Relaxed structures from a DFT study of an O vacancy near the interface of amorphous HfO2 on amorphous InGaZnO4

They can include metastable forms and reference structures, such as a clean host or a free molecule. Learned potentials proposed many of the starting structures, and made any amorphous part.

A reaction's end (Ga20HHf40In20O159Zn20, charge +1), relaxed in r2SCAN:
260
Lattice="11 0 0 0 11 0 0 0 26.3517" pbc="T T T"
H 8.109 1.406 0.132
O 6.074 8.384 0.15
In 1.72 9.321 0.252
O 4.376 5.701 0.443
O 5.185 0.073 0.501
Ga 0.819 4.343 0.705
O 3.437 8.264 0.665
O 10.355 5.617 0.886
Zn 5.201 2.021 0.992
In 9.622 2.135 1.007
O 0.177 7.977 1.126
O 7.749 10.056 1.382
Zn 6.894 7.345 1.575
O 7.172 5.364 1.69
In 4.822 9.554 1.837
In 1.873 1.042 1.927
In 9.699 9.511 1.858
O 0.734 10.296 1.875
O 0.68 2.812 1.961
O 1.808 5.341 2
O 3.639 2.151 2.212
Ga 8.98 5.539 2.24
In 3.625 6.581 2.208
Zn 7.26 0.64 2.264
O 6.617 2.418 2.285
O 8.694 7.498 2.294
Ga 0.646 6.78 2.469
O 9.23 3.705 2.673
O 9.24 0.935 2.783
O 5.343 7.737 2.793
O 3.2 10.449 2.845
Zn 2.971 3.782 2.913
Zn 6.218 4.154 2.984
O 1.991 7.829 3.11
O 5.85 10.816 3.449
O 4.52 4.878 3.486
O 10.435 5.976 3.635
Ga 1.627 9.615 3.594
Zn 4.23 0.928 3.729
In 0.104 3.878 3.798
O 10.296 9.28 3.927
Zn 8.284 2.481 3.974
O 1.219 0.618 4.118
O 7.649 5.977 4.519
In 9.096 7.602 4.54
In 10.193 0.337 4.647
O 1.986 3.99 4.582
In 5.762 7.168 4.769
Ga 6.823 10.358 4.926
O 6.782 3.27 4.994
O 3.648 6.807 4.966
O 7.266 8.628 5.025
O 10.16 2.67 5.201
O 8.168 0.643 5.298
O 3.74 1.75 5.393
O 2.065 9.429 5.441
In 3.632 4.795 5.579
Ga 7.261 4.807 5.893
In 2.026 0.625 6.109
Zn 5.429 2.154 6.081
Ga 2.987 8.004 6.15
O 5.632 5.585 6.328
O 5.941 0.088 6.373
O 9.903 7.524 6.487
O 10.969 10.734 6.529
O 4.749 8.454 6.731
Zn 0.38 8.792 6.813
Ga 10.617 3.07 6.957
Ga 7.731 0.975 7.138
O 0.066 4.782 7.431
O 8.337 4.887 7.386
O 1.809 7.437 7.423
Ga 4.856 10.118 7.512
O 0.993 1.938 7.602
O 3.261 4.492 7.595
Ga 9.749 6.108 7.603
O 6.466 2.27 7.698
Zn 5.558 6.947 7.743
O 3.124 10.713 7.721
O 9.191 2.168 7.784
Zn 1.727 5.615 8.124
O 8.456 10.594 8.111
In 10.4 0.402 8.471
O 7.203 7.251 8.695
In 7.793 3.478 8.937
O 0.578 9.539 8.856
O 5.744 10.407 9.07
Zn 2.015 2.277 9.168
Ga 4.19 4.524 9.278
O 4.508 6.428 9.268
O 10.254 6.684 9.339
In 7.557 9.172 9.28
Ga 2.359 9.987 9.276
Zn 5.492 1.389 9.452
O 3.929 2.663 9.548
O 6.091 4.463 10.022
O 3.643 8.896 9.991
O 2.391 5.394 10.115
Ga 10.888 8.339 10.097
O 2.143 0.467 10.291
O 7.173 1.951 10.271
O 10.09 0.945 10.433
Ga 3.152 7.136 10.548
O 9.033 3.97 10.575
In 6.326 6.579 10.569
O 9.264 9.038 10.624
Ga 9.631 5.694 10.788
O 1.339 2.753 10.951
O 1.397 7.908 11.077
O 6.476 8.755 11.1
Ga 4.915 9.838 11.101
O 5.061 0.667 11.322
In 8.299 0.633 11.359
Zn 0.648 0.613 11.577
In 3.386 1.83 11.578
Ga 1.704 4.406 11.645
O 8.18 6.427 11.628
Zn 6.737 3.315 11.707
O 0.001 5.213 11.91
O 4.54 6.738 11.885
O 3.501 3.911 12.127
In 9.857 3.216 12.432
In 8.575 8.437 12.57
O 0.279 9.946 12.564
O 4.213 9.401 12.774
O 7.923 2.158 12.879
Ga 4.459 5.217 12.89
Ga 1.06 8.325 12.966
O 8.057 10.494 13.029
O 6.184 4.517 13.144
O 10.774 1.555 13.208
O 2.64 1.001 13.327
O 2.016 6.689 13.442
O 10.392 7.48 13.356
Zn 5.508 8.235 13.464
O 1.191 3.914 13.587
Zn 7.759 5.777 13.701
O 7.204 7.608 13.848
O 9.391 4.591 13.975
Zn 10.274 10.708 13.956
Hf 0.226 5.719 14.117
Zn 3.282 10.312 14.151
Hf 1.433 2.12 14.459
Hf 7.423 0.963 14.615
O 4.257 5.507 14.718
O 1.849 8.851 14.739
O 5.658 2.251 15.06
Hf 2.993 7.13 15.261
O 4.713 8.209 15.31
Hf 5.674 4.229 15.392
O 8.969 10.871 15.387
O 0.675 0.309 15.517
O 8.438 2.353 15.701
O 7.346 5.198 15.669
O 6.092 10.831 15.722
O 2.888 2.61 15.839
O 1.655 5.65 15.824
O 0.101 2.79 15.927
O 10.201 6.018 15.898
O 3.355 10.72 16.059
Hf 9.194 4.265 16.176
Hf 4.527 1.256 16.513
Hf 10.005 1.154 16.559
Hf 1.32 9.737 16.707
Hf 5.843 9.037 16.754
O 7.53 8.069 16.91
O 2.41 7.854 17.134
O 10.81 8.267 17.125
O 5.383 4.275 17.329
Hf 0.604 6.416 17.426
Hf 1.773 3.356 17.465
O 10.9 4.349 17.63
O 10.479 10.608 17.83
O 8.32 4.621 17.945
O 5.099 7.403 17.901
O 5.847 1.468 18.035
Hf 6.752 6.1 18.131
Hf 9.047 8.766 18.124
O 9.334 1.998 18.274
O 3.466 2.272 18.258
O 2.253 10.27 18.355
O 2.124 5.141 18.549
O 5.112 9.92 18.517
O 7.968 10.415 18.575
O 1.024 2.004 18.672
Hf 3.562 8.501 18.996
Hf 5.206 3.216 19.139
O 8.12 7.191 19.176
Hf 9.851 3.799 19.276
O 10.611 6.128 19.308
Hf 9.661 0.447 19.626
Hf 6.307 0.254 19.736
Hf 2.549 0.852 19.674
O 5.849 5.284 19.69
O 1.684 7.777 19.686
O 9.983 8.885 19.987
O 6.841 2.51 20.146
O 4.552 1.28 20.376
Hf 1.397 5.76 20.36
O 8.649 4.814 20.498
O 0.494 0.166 20.61
O 4.276 7.601 20.644
O 2.994 9.932 20.623
O 9.69 2.227 20.72
O 0.429 4.042 20.739
O 4.142 3.835 20.776
O 8.112 0.181 20.938
Hf 9.275 6.738 20.877
Hf 0.825 9.119 21.014
O 2.255 1.98 21.405
O 5.984 9.925 21.434
Hf 4.673 5.723 21.568
Hf 7.572 3.573 21.666
O 0.175 7.046 21.747
Hf 0.355 2.244 21.873
O 7.897 7.836 21.854
O 2.557 5.939 21.982
Hf 4.193 9.231 22.249
Hf 4.098 2.34 22.306
O 6.51 5.198 22.269
Hf 7.903 9.776 22.38
O 2.086 8.705 22.613
O 10.017 9.571 22.601
O 6.184 2.442 22.849
O 8.955 5.641 22.819
O 4.083 0.243 22.866
O 8.787 2.854 23.14
O 5.059 7.374 23.076
O 4.149 4.277 23.206
Hf 1.534 6.967 23.432
O 0.572 0.819 23.466
O 0.427 3.401 23.524
Hf 7.237 6.7 23.539
O 8.479 0.149 24.123
O 7.167 8.763 24.087
O 3.227 2.126 24.301
Hf 9.689 4.432 24.278
Hf 7.328 2.054 24.44
Hf 10.389 10.405 24.396
O 4.017 9.289 24.521
O 0.099 6.018 24.578
O 6.146 0.409 24.699
O 2.946 6.339 24.708
Hf 4.117 0.268 24.894
O 5.878 5.857 24.886
O 0.617 8.641 24.894
Hf 1.167 2.064 25.007
Hf 3.953 4.342 25.168
O 8.483 6.405 25.214
Hf 4.568 7.412 25.302
O 8.106 3.714 25.371
O 5.518 3.076 25.739
Hf 7.217 9.948 25.736
Hf 10.149 7.267 25.839
O 9.263 9.206 25.846
O 10.658 3.344 25.917
O 10.795 0.778 25.962
O 2.207 3.695 26.009
O 2.383 0.381 26.127
Zn 6.746 4.772 26.259

A reaction's end (Ga20HHf40In20O159Zn20, charge +1), relaxed in r2SCAN:
260
Lattice="11 0 0 0 11 0 0 0 26.3517" pbc="T T T"
O 6.059 8.358 0.163
In 1.674 9.324 0.248
O 4.359 5.7 0.433
O 5.174 10.983 0.44
O 3.389 8.241 0.632
Ga 0.806 4.382 0.697
Zn 5.094 1.963 0.899
In 9.611 2.202 0.87
O 10.273 5.589 0.897
O 0.15 7.974 1.16
O 7.618 10.133 1.529
Zn 6.85 7.261 1.568
O 7.152 5.282 1.71
Zn 7.579 1.162 1.76
In 4.71 9.504 1.831
O 0.584 2.851 1.934
In 9.688 9.577 1.933
O 0.742 10.291 1.885
In 1.793 1.069 1.964
O 1.778 5.373 2
O 3.516 2.195 2.053
In 3.628 6.524 2.229
Ga 8.952 5.542 2.323
O 8.646 7.515 2.274
H 6.998 10.153 2.33
Ga 0.665 6.834 2.52
O 6.163 2.173 2.55
O 5.327 7.691 2.78
O 3.225 10.542 2.83
O 9.291 0.792 2.887
O 9.151 3.74 2.864
Zn 2.954 3.76 2.921
Zn 6.244 4.057 3.018
O 2.052 7.863 3.101
O 5.925 10.578 3.372
Zn 4.523 1.07 3.521
O 4.521 4.823 3.48
Ga 1.711 9.647 3.6
O 10.451 6.02 3.657
In 0.08 3.889 3.814
O 10.346 9.209 3.955
O 1.231 0.609 4.129
Zn 8.402 2.386 4.147
O 7.673 5.99 4.504
O 1.974 3.999 4.578
In 9.116 7.597 4.583
In 10.229 0.254 4.711
In 5.787 7.191 4.771
Ga 6.858 10.357 4.904
O 6.833 3.269 4.996
O 3.672 6.781 4.953
O 7.307 8.621 5.092
O 3.83 1.767 5.246
O 10.219 2.631 5.241
O 8.192 0.633 5.358
O 2.151 9.446 5.436
In 3.669 4.761 5.558
Ga 7.296 4.815 5.878
In 2.132 0.648 6.059
Zn 5.47 2.142 6.056
Ga 3.018 7.986 6.131
O 5.951 0.077 6.35
O 5.665 5.583 6.311
O 9.931 7.508 6.526
O 0.035 10.693 6.561
O 4.775 8.428 6.729
Zn 0.417 8.766 6.844
Ga 10.659 3.046 6.985
Ga 7.741 0.946 7.178
O 8.362 4.873 7.383
O 1.844 7.423 7.411
O 0.093 4.762 7.463
Ga 4.888 10.099 7.493
O 1.05 1.917 7.587
O 3.296 4.473 7.579
Ga 9.774 6.086 7.627
O 6.478 2.251 7.7
Zn 5.583 6.922 7.741
O 3.169 10.733 7.716
O 9.223 2.15 7.81
Zn 1.764 5.597 8.107
O 8.488 10.575 8.14
In 10.439 0.382 8.476
O 7.225 7.221 8.704
In 7.812 3.462 8.93
O 0.612 9.517 8.878
O 5.774 10.384 9.055
Zn 2.041 2.254 9.169
Ga 4.212 4.505 9.269
O 4.527 6.41 9.265
In 7.58 9.143 9.282
Ga 2.394 9.985 9.258
Zn 5.509 1.367 9.446
O 10.271 6.672 9.36
O 3.95 2.648 9.552
O 6.109 4.445 10.02
O 3.661 8.88 9.98
O 2.41 5.375 10.108
Ga 10.912 8.324 10.117
O 2.172 0.45 10.294
O 7.193 1.931 10.263
O 10.119 0.926 10.437
Ga 3.166 7.12 10.541
O 9.037 3.957 10.583
In 6.338 6.558 10.57
O 9.283 9.02 10.635
Ga 9.642 5.679 10.797
O 1.353 2.732 10.948
O 1.419 7.88 11.092
O 6.491 8.736 11.102
Ga 4.93 9.817 11.096
O 5.081 0.644 11.316
In 8.319 0.612 11.346
Zn 0.674 0.588 11.579
In 3.409 1.812 11.578
Ga 1.716 4.386 11.633
O 8.187 6.407 11.637
Zn 6.756 3.3 11.698
O 0.015 5.192 11.911
O 4.55 6.721 11.885
O 3.508 3.891 12.131
In 9.869 3.195 12.427
In 8.581 8.417 12.572
O 0.298 9.927 12.569
O 4.22 9.382 12.767
O 7.931 2.138 12.873
Ga 4.467 5.199 12.886
Ga 1.071 8.303 12.971
O 8.085 10.48 13.026
O 6.192 4.498 13.14
O 10.78 1.534 13.207
O 2.651 0.982 13.322
O 10.402 7.458 13.352
O 2.025 6.665 13.455
Zn 5.51 8.212 13.46
O 1.198 3.892 13.584
Zn 7.766 5.761 13.694
O 7.208 7.592 13.852
Zn 10.262 10.691 13.941
O 9.397 4.571 13.972
Hf 0.234 5.694 14.115
Zn 3.286 10.287 14.144
Hf 1.437 2.098 14.45
Hf 7.428 0.951 14.607
O 4.263 5.487 14.714
O 1.853 8.828 14.743
O 5.66 2.235 15.048
Hf 2.996 7.101 15.267
O 4.711 8.189 15.306
Hf 5.681 4.212 15.381
O 8.97 10.862 15.388
O 0.676 0.295 15.517
O 8.44 2.344 15.693
O 7.349 5.185 15.662
O 6.09 10.815 15.709
O 2.889 2.598 15.829
O 1.658 5.619 15.836
O 0.107 2.782 15.92
O 10.204 6.006 15.892
O 3.356 10.699 16.052
Hf 9.191 4.255 16.17
Hf 4.518 1.243 16.493
Hf 10.008 1.147 16.555
Hf 5.834 9.028 16.746
Hf 1.31 9.717 16.695
O 7.523 8.063 16.906
O 2.402 7.834 17.135
O 10.8 8.255 17.124
O 5.381 4.268 17.321
Hf 1.764 3.351 17.447
Hf 0.595 6.404 17.427
O 10.889 4.34 17.627
O 10.457 10.594 17.83
O 8.313 4.62 17.944
O 5.088 7.387 17.896
O 5.824 1.451 18.02
Hf 6.738 6.087 18.132
Hf 9.035 8.757 18.121
O 3.45 2.267 18.245
O 9.323 1.995 18.261
O 2.243 10.252 18.343
O 5.096 9.902 18.512
O 1.013 1.981 18.641
O 2.112 5.133 18.551
O 7.949 10.403 18.577
Hf 3.548 8.483 18.981
Hf 5.181 3.206 19.121
O 8.098 7.188 19.177
Hf 9.833 3.803 19.27
O 10.594 6.123 19.307
Hf 9.631 0.444 19.613
Hf 2.526 0.842 19.649
Hf 6.281 0.241 19.726
O 5.846 5.261 19.692
O 1.666 7.767 19.678
O 9.964 8.865 19.997
O 6.821 2.496 20.113
O 4.527 1.271 20.36
Hf 1.378 5.749 20.359
O 8.651 4.825 20.514
O 0.466 0.156 20.595
O 4.25 7.584 20.64
O 2.958 9.912 20.616
O 9.664 2.223 20.7
O 0.418 4.026 20.714
O 4.117 3.829 20.761
O 8.081 0.184 20.936
Hf 9.253 6.766 20.88
Hf 0.824 9.11 21.001
O 2.23 1.967 21.38
O 5.949 9.925 21.425
Hf 7.534 3.578 21.62
Hf 4.647 5.711 21.572
O 0.154 7.052 21.745
Hf 0.329 2.223 21.846
O 7.86 7.861 21.855
O 2.522 5.941 21.99
Hf 4.17 9.213 22.233
Hf 4.063 2.332 22.283
O 6.495 5.198 22.266
Hf 7.874 9.795 22.388
O 2.047 8.705 22.631
O 9.947 9.6 22.636
O 4.035 0.228 22.84
O 6.148 2.436 22.803
O 8.94 5.702 22.839
O 8.743 2.877 23.094
O 5.054 7.36 23.065
O 4.129 4.272 23.192
O 0.526 0.829 23.45
Hf 1.483 6.967 23.441
O 0.417 3.416 23.467
Hf 7.201 6.714 23.532
O 7.127 8.797 24.098
O 8.443 0.202 24.191
Hf 9.698 4.427 24.233
O 3.221 2.127 24.283
Hf 7.265 2.081 24.395
Hf 10.349 10.441 24.428
O 4.015 9.261 24.488
O 0.038 6.055 24.616
O 6.108 0.425 24.67
O 2.918 6.338 24.692
Hf 4.071 0.236 24.862
O 5.84 5.83 24.872
O 0.513 8.663 24.923
Hf 1.18 2.085 24.978
Hf 3.958 4.342 25.16
O 8.118 3.702 25.338
O 8.388 6.464 25.254
Hf 4.534 7.396 25.304
O 5.537 3.057 25.712
Hf 7.119 9.946 25.74
O 10.703 3.399 25.84
O 10.829 0.81 25.941
Hf 10.067 7.271 25.911
O 2.207 3.721 25.995
O 9.18 9.299 26.005
O 2.367 0.356 26.081
Zn 6.796 4.805 26.23

A reaction's end (Ga20HHf40In20O159Zn20, charge +1), relaxed in HSE06:
260
Lattice="11 0 0 0 11 0 0 0 26.3517" pbc="T T T"
H 8.122 1.466 0.158
O 6.08 8.4 0.154
In 1.714 9.33 0.256
O 4.358 5.729 0.435
O 5.165 0.082 0.515
Ga 0.817 4.337 0.706
O 3.43 8.284 0.658
O 10.37 5.627 0.881
Zn 5.19 2.026 1.008
In 9.645 2.127 1.023
O 0.165 7.984 1.122
O 7.806 10.093 1.344
Zn 6.88 7.327 1.571
O 7.178 5.355 1.679
In 4.817 9.554 1.828
In 1.87 1.034 1.936
In 9.703 9.481 1.865
O 0.733 10.291 1.883
O 0.683 2.807 1.965
O 1.808 5.343 1.993
O 3.615 2.146 2.225
Ga 8.986 5.539 2.223
In 3.615 6.59 2.194
Zn 7.269 0.642 2.267
O 6.584 2.408 2.325
O 8.683 7.488 2.293
Ga 0.639 6.775 2.454
O 9.243 3.718 2.669
O 9.234 0.971 2.812
O 5.328 7.736 2.781
O 3.205 10.445 2.838
Zn 2.971 3.787 2.917
Zn 6.221 4.163 2.993
O 1.984 7.827 3.088
O 5.866 10.792 3.443
O 4.512 4.893 3.484
O 10.435 5.977 3.624
Ga 1.651 9.612 3.585
Zn 4.243 0.919 3.722
In 0.101 3.884 3.8
O 10.24 9.274 3.925
Zn 8.298 2.493 3.985
O 1.21 0.595 4.122
O 7.635 5.971 4.524
In 9.075 7.588 4.54
In 10.188 0.318 4.645
O 1.981 4.01 4.58
In 5.755 7.16 4.75
Ga 6.826 10.345 4.93
O 6.792 3.27 5.014
O 3.651 6.831 4.962
O 7.247 8.61 5.019
O 10.169 2.677 5.199
O 8.174 0.616 5.314
O 3.745 1.702 5.401
O 2.057 9.42 5.429
In 3.61 4.837 5.569
Ga 7.247 4.812 5.905
In 2.022 0.606 6.104
Zn 5.435 2.138 6.082
Ga 2.987 8.015 6.153
O 5.622 5.601 6.313
O 5.945 0.074 6.373
O 9.892 7.489 6.475
O 10.962 10.717 6.525
O 4.734 8.459 6.741
Zn 0.365 8.769 6.803
Ga 10.619 3.047 6.958
Ga 7.732 0.957 7.144
O 0.056 4.759 7.438
O 8.319 4.88 7.401
O 1.798 7.42 7.396
Ga 4.851 10.12 7.512
O 0.992 1.916 7.591
O 3.272 4.505 7.576
Ga 9.745 6.083 7.603
O 6.474 2.249 7.707
Zn 5.543 6.952 7.743
O 3.111 10.688 7.713
O 9.193 2.155 7.788
Zn 1.724 5.603 8.117
O 8.448 10.581 8.124
In 10.39 0.373 8.459
O 7.176 7.269 8.706
In 7.792 3.457 8.942
O 0.572 9.517 8.854
O 5.736 10.399 9.066
Zn 2.019 2.25 9.16
Ga 4.188 4.524 9.269
O 4.499 6.421 9.271
O 10.231 6.657 9.342
In 7.545 9.174 9.295
Ga 2.349 9.977 9.273
Zn 5.493 1.384 9.465
O 3.927 2.673 9.542
O 6.095 4.468 10.01
O 3.623 8.892 10.006
O 2.386 5.39 10.114
Ga 10.88 8.313 10.087
O 2.14 0.461 10.278
O 7.172 1.947 10.286
O 10.089 0.907 10.412
O 9 3.955 10.612
In 6.315 6.582 10.562
Ga 3.147 7.127 10.554
O 9.26 9.006 10.618
Ga 9.608 5.68 10.797
O 1.352 2.744 10.944
O 1.384 7.893 11.072
O 6.462 8.757 11.098
Ga 4.901 9.834 11.104
O 5.025 0.662 11.309
In 8.322 0.668 11.375
Zn 0.645 0.612 11.567
In 3.374 1.837 11.569
Ga 1.695 4.396 11.634
O 8.159 6.424 11.624
Zn 6.763 3.347 11.705
O 10.989 5.198 11.906
O 4.535 6.723 11.878
O 3.485 3.909 12.139
In 9.852 3.236 12.474
In 8.577 8.442 12.556
O 0.289 9.949 12.567
O 4.221 9.406 12.782
O 7.929 2.169 12.892
Ga 4.451 5.212 12.892
Ga 1.049 8.324 12.957
O 8.079 10.505 13.016
O 10.773 1.568 13.2
O 6.175 4.522 13.156
O 2.635 1.016 13.318
O 10.385 7.481 13.344
O 2.007 6.7 13.443
Zn 5.521 8.257 13.481
O 1.173 3.917 13.589
Zn 7.747 5.796 13.713
O 7.223 7.634 13.841
O 9.388 4.61 13.986
Zn 10.281 10.72 13.954
Hf 0.228 5.729 14.116
Zn 3.265 10.323 14.14
Hf 1.433 2.123 14.46
Hf 7.428 0.971 14.625
O 4.254 5.511 14.716
O 1.847 8.854 14.74
O 5.664 2.259 15.082
Hf 2.992 7.142 15.256
O 4.722 8.205 15.321
Hf 5.669 4.238 15.399
O 8.968 10.885 15.387
O 0.672 0.312 15.514
O 8.452 2.36 15.703
O 7.344 5.198 15.672
O 6.092 10.836 15.724
O 2.886 2.61 15.842
O 1.655 5.67 15.815
O 0.114 2.786 15.936
O 10.209 6.019 15.899
O 3.35 10.73 16.054
Hf 9.191 4.275 16.178
Hf 4.529 1.255 16.521
Hf 10.009 1.156 16.561
Hf 1.332 9.739 16.707
Hf 5.852 9.037 16.761
O 7.537 8.073 16.923
O 2.419 7.861 17.132
O 10.821 8.267 17.13
O 5.393 4.289 17.339
Hf 0.609 6.414 17.422
Hf 1.773 3.35 17.468
O 10.901 4.349 17.63
O 10.483 10.607 17.824
O 8.326 4.624 17.947
O 5.116 7.412 17.912
O 5.849 1.472 18.043
Hf 6.756 6.1 18.148
Hf 9.058 8.766 18.127
O 9.345 1.989 18.279
O 3.473 2.275 18.255
O 2.265 10.267 18.358
O 2.118 5.143 18.542
O 5.117 9.927 18.511
O 7.977 10.412 18.58
O 1.038 2.002 18.676
Hf 3.57 8.507 19.002
Hf 5.211 3.216 19.144
O 8.136 7.193 19.181
Hf 9.857 3.785 19.275
O 10.619 6.133 19.309
Hf 9.673 0.433 19.629
Hf 6.316 0.258 19.736
Hf 2.556 0.851 19.676
O 5.856 5.281 19.701
O 1.697 7.775 19.686
O 9.993 8.912 19.985
O 6.841 2.513 20.156
O 4.556 1.282 20.375
Hf 1.395 5.761 20.353
O 8.66 4.804 20.494
O 0.514 0.164 20.61
O 3.005 9.931 20.623
O 9.716 2.211 20.711
O 0.431 4.042 20.735
O 4.279 7.602 20.651
O 4.157 3.835 20.784
O 8.117 0.18 20.935
Hf 9.281 6.727 20.875
Hf 0.839 9.117 21.006
O 2.266 1.98 21.406
O 5.995 9.925 21.429
Hf 4.669 5.726 21.578
Hf 7.561 3.592 21.669
O 0.183 7.052 21.737
Hf 0.367 2.24 21.87
O 7.913 7.832 21.857
O 2.554 5.935 21.975
Hf 4.206 9.235 22.249
Hf 4.105 2.339 22.31
O 6.505 5.21 22.277
Hf 7.913 9.77 22.37
O 2.093 8.706 22.608
O 10.018 9.578 22.606
O 8.95 5.632 22.807
O 4.106 0.248 22.875
O 6.191 2.45 22.856
O 8.788 2.86 23.122
O 5.061 7.379 23.077
O 4.148 4.275 23.211
Hf 1.543 6.97 23.42
O 0.57 0.825 23.469
O 0.423 3.395 23.525
Hf 7.24 6.704 23.538
O 8.479 0.151 24.126
O 7.168 8.767 24.074
O 3.224 2.119 24.304
Hf 9.693 4.433 24.268
Hf 7.347 2.052 24.426
Hf 10.394 10.406 24.395
O 4.031 9.297 24.515
O 0.104 6.023 24.559
O 6.156 0.426 24.732
O 2.953 6.351 24.698
Hf 4.122 0.272 24.902
O 5.885 5.881 24.896
O 0.63 8.65 24.901
Hf 1.165 2.067 25.006
Hf 3.943 4.359 25.169
O 8.504 6.401 25.196
O 8.097 3.72 25.335
Hf 4.569 7.425 25.303
Hf 7.233 9.942 25.723
O 5.491 3.106 25.77
Hf 10.16 7.27 25.822
O 9.267 9.189 25.812
O 10.652 3.345 25.922
O 10.797 0.779 25.961
O 2.199 3.701 26.002
O 2.379 0.375 26.131
Zn 6.742 4.756 26.248
